Relaxed structures from a DFT study of these cases:
- the etch step (*Si)2(*SiF)SiF + F2(g) → (*Si)(*SiF)SiF2 + *SiF (F2 breaking the Si-Si back bond; biaxially strained by +2%) on Si(100)-(2×1), with one F on each dimer atom
- the etch step F2(g) → F (on a further Si and a further Si) + F (on the site's neighbour Si), with the surface's Si-Si parted (the first reaction of F2 near the Si-Si back bond of (*Si)2(*SiF)SiF; biaxially strained by +2%) on Si(100)-(2×1), with one F on each dimer atom

They can include metastable forms, forms that only their symmetry keeps from distorting, and reference structures, such as a clean host or a free molecule. Many lattices were held, and may come from another functional. Learned potentials proposed many of the starting structures, and made any amorphous part.

A slab (8 F, 16 H and 56 Si atoms), relaxed in r2SCAN+rVV10 with the first 32 atoms held:
80
Lattice="11.089 0 0 0 11.089 0 0 0 22.5" pbc="T T F"
H 0.822 0.822 6.004
H 6.364 0.82 6
H 1.951 1.951 6.004
H 7.497 1.952 6
H 3.594 3.594 6.004
H 9.137 3.592 6
H 4.723 4.723 6.004
H 10.269 4.724 6
H 0.82 6.364 6
H 6.366 6.366 6.004
H 1.952 7.497 6
H 7.495 7.495 6.004
H 3.592 9.137 6
H 9.138 9.138 6.004
H 4.724 10.269 6
H 10.267 10.267 6.004
Si 0 0 6.927
Si 5.545 0 6.927
Si 2.772 2.772 6.927
Si 8.317 2.772 6.927
Si 0 5.545 6.927
Si 5.545 5.545 6.927
Si 2.772 8.317 6.927
Si 8.317 8.317 6.927
Si 4.158 1.386 8.286
Si 9.703 1.386 8.286
Si 1.386 4.158 8.286
Si 6.931 4.158 8.286
Si 4.158 6.931 8.286
Si 9.703 6.931 8.286
Si 1.386 9.703 8.286
Si 6.931 9.703 8.286
Si 8.296 0.021 9.619
Si 5.565 2.752 9.618
Si 11.068 2.793 9.619
Si 8.338 5.524 9.618
Si 2.751 5.565 9.618
Si 0.021 8.296 9.619
Si 5.524 8.338 9.619
Si 2.793 11.068 9.619
Si 1.386 1.386 10.876
Si 4.158 4.159 10.876
Si 6.93 6.93 10.876
Si 9.703 9.704 10.876
Si 6.93 1.386 11.03
Si 9.703 4.159 11.031
Si 1.385 6.93 11.031
Si 4.158 9.703 11.03
Si -0.001 0.001 12.178
Si 2.772 2.773 12.177
Si 5.544 5.545 12.178
Si 8.317 8.317 12.176
Si 5.544 0.001 12.406
Si 8.316 2.773 12.405
Si -0.001 5.545 12.408
Si 2.771 8.317 12.405
Si 9.768 1.323 13.641
Si 4.093 1.452 13.641
Si 1.452 4.093 13.642
Si 6.866 4.224 13.641
Si 4.222 6.866 13.64
Si 9.637 6.997 13.642
Si 6.995 9.639 13.639
Si 1.32 9.769 13.641
Si 2.246 0.527 14.812
Si 0.526 2.246 14.813
Si 5.019 3.3 14.811
Si 3.299 5.019 14.812
Si 7.789 6.072 14.813
Si 6.07 7.792 14.811
Si 10.561 8.846 14.812
Si 8.841 10.565 14.81
F 2.613 0.164 16.33
F 0.163 2.611 16.332
F 5.385 2.933 16.329
F 2.933 5.384 16.33
F 8.154 5.706 16.331
F 5.705 8.159 16.329
F 10.924 8.48 16.331
F 8.472 10.929 16.328

A slab (10 F, 16 H and 56 Si atoms), relaxed in r2SCAN+rVV10 with the first 32 atoms held:
82
Lattice="11.089 0 0 0 11.089 0 0 0 25" pbc="T T F"
H 0.822 0.822 6.004
H 6.364 0.82 6
H 1.951 1.951 6.004
H 7.497 1.952 6
H 3.594 3.594 6.004
H 9.137 3.592 6
H 4.723 4.723 6.004
H 10.269 4.724 6
H 0.82 6.364 6
H 6.366 6.366 6.004
H 1.952 7.497 6
H 7.495 7.495 6.004
H 3.592 9.137 6
H 9.138 9.138 6.004
H 4.724 10.269 6
H 10.267 10.267 6.004
Si 0 0 6.927
Si 5.545 0 6.927
Si 2.772 2.772 6.927
Si 8.317 2.772 6.927
Si 0 5.545 6.927
Si 5.545 5.545 6.927
Si 2.772 8.317 6.927
Si 8.317 8.317 6.927
Si 4.158 1.386 8.286
Si 9.703 1.386 8.286
Si 1.386 4.158 8.286
Si 6.931 4.158 8.286
Si 4.158 6.931 8.286
Si 9.703 6.931 8.286
Si 1.386 9.703 8.286
Si 6.931 9.703 8.286
Si 8.295 0.023 9.623
Si 5.555 2.769 9.633
Si 11.064 2.796 9.61
Si 8.318 5.535 9.63
Si 2.766 5.55 9.609
Si 0.023 8.299 9.608
Si 5.532 8.328 9.618
Si 2.797 11.063 9.609
Si 1.411 1.407 10.853
Si 4.202 4.222 10.915
Si 6.884 6.905 10.915
Si 9.708 9.7 10.877
Si 6.921 1.386 11.036
Si 9.694 4.152 11.021
Si 1.384 6.913 10.991
Si 4.155 9.692 11.017
Si 2.777 2.809 12.144
Si 0.005 0.059 12.16
Si 8.302 8.317 12.158
Si 5.42 5.687 12.328
Si 8.304 2.78 12.41
Si 11.084 5.549 12.374
Si 2.805 8.251 12.363
Si 5.544 11.059 12.407
Si 1.133 9.534 13.426
Si 4.154 1.532 13.588
Si 1.474 4.144 13.607
Si 6.843 4.259 13.591
Si 9.573 6.931 13.601
Si 6.992 9.613 13.645
Si 9.764 1.319 13.651
Si 3.98 7.109 14.119
Si 0.447 2.398 14.814
Si 5.06 3.344 14.801
Si 7.763 6.034 14.814
Si 10.461 8.742 14.779
F 1.994 10.447 14.78
Si 8.83 10.541 14.807
Si 3.295 4.989 14.892
Si 6.106 7.791 14.898
Si 2.41 1.028 15.057
F 3.105 7.965 15.274
F 11.08 2.828 16.288
F 5.43 2.877 16.292
F 8.21 5.667 16.31
F 10.987 8.461 16.264
F 8.509 10.919 16.33
F 2.828 5.053 16.43
F 6.011 8.245 16.439
F 2.797 0.902 16.585

A slab (10 F, 16 H and 56 Si atoms), relaxed in r2SCAN+rVV10 with the first 32 atoms held:
82
Lattice="11.089 0 0 0 11.089 0 0 0 22.5" pbc="T T F"
H 0.822 0.822 6.004
H 6.364 0.82 6
H 1.951 1.951 6.004
H 7.497 1.952 6
H 3.594 3.594 6.004
H 9.137 3.592 6
H 4.723 4.723 6.004
H 10.269 4.724 6
H 0.82 6.364 6
H 6.366 6.366 6.004
H 1.952 7.497 6
H 7.495 7.495 6.004
H 3.592 9.137 6
H 9.138 9.138 6.004
H 4.724 10.269 6
H 10.267 10.267 6.004
Si 0 0 6.927
Si 5.545 0 6.927
Si 2.772 2.772 6.927
Si 8.317 2.772 6.927
Si 0 5.545 6.927
Si 5.545 5.545 6.927
Si 2.772 8.317 6.927
Si 8.317 8.317 6.927
Si 4.158 1.386 8.286
Si 9.703 1.386 8.286
Si 1.386 4.158 8.286
Si 6.931 4.158 8.286
Si 4.158 6.931 8.286
Si 9.703 6.931 8.286
Si 1.386 9.703 8.286
Si 6.931 9.703 8.286
Si 2.781 0.01 9.602
Si 8.291 0.022 9.618
Si 5.551 2.757 9.623
Si 11.071 2.796 9.631
Si 8.355 5.516 9.632
Si 2.751 5.557 9.621
Si 0.026 8.278 9.619
Si 5.532 8.332 9.606
Si 1.389 1.402 10.901
Si 4.129 4.143 10.901
Si 6.933 6.922 10.875
Si 9.7 9.687 10.854
Si 6.924 1.4 11.025
Si 1.394 6.909 11.043
Si 4.176 9.747 10.959
Si 9.732 4.161 11.074
Si 11.069 11.079 12.15
Si 5.523 5.541 12.172
Si 8.335 8.294 12.17
Si 2.771 2.763 12.256
Si 2.774 8.401 12.297
Si 8.29 2.789 12.415
Si 5.547 11.081 12.383
Si 0.06 5.515 12.5
Si 4.312 7.078 13.49
Si 9.705 1.27 13.598
Si 7.025 9.648 13.606
Si 1.304 9.752 13.593
Si 4.093 1.384 13.663
Si 6.824 4.245 13.663
Si 9.643 6.976 13.657
Si 1.433 3.97 13.807
F 3.29 6.259 14.463
Si 2.21 0.456 14.822
Si 0.417 2.105 14.817
Si 7.779 6.086 14.831
Si 6.111 7.857 14.804
Si 10.57 8.829 14.798
Si 8.843 10.539 14.799
Si 5.145 3.113 14.914
Si 3.056 4.091 15.594
F 5.837 2.517 16.236
F 11.027 2.456 16.308
F 5.66 8.215 16.299
F 10.966 8.482 16.312
F 8.467 10.905 16.313
F 2.573 11.076 16.307
F 8.13 5.718 16.35
F 2.65 2.808 16.491
F 3.029 5.242 16.682
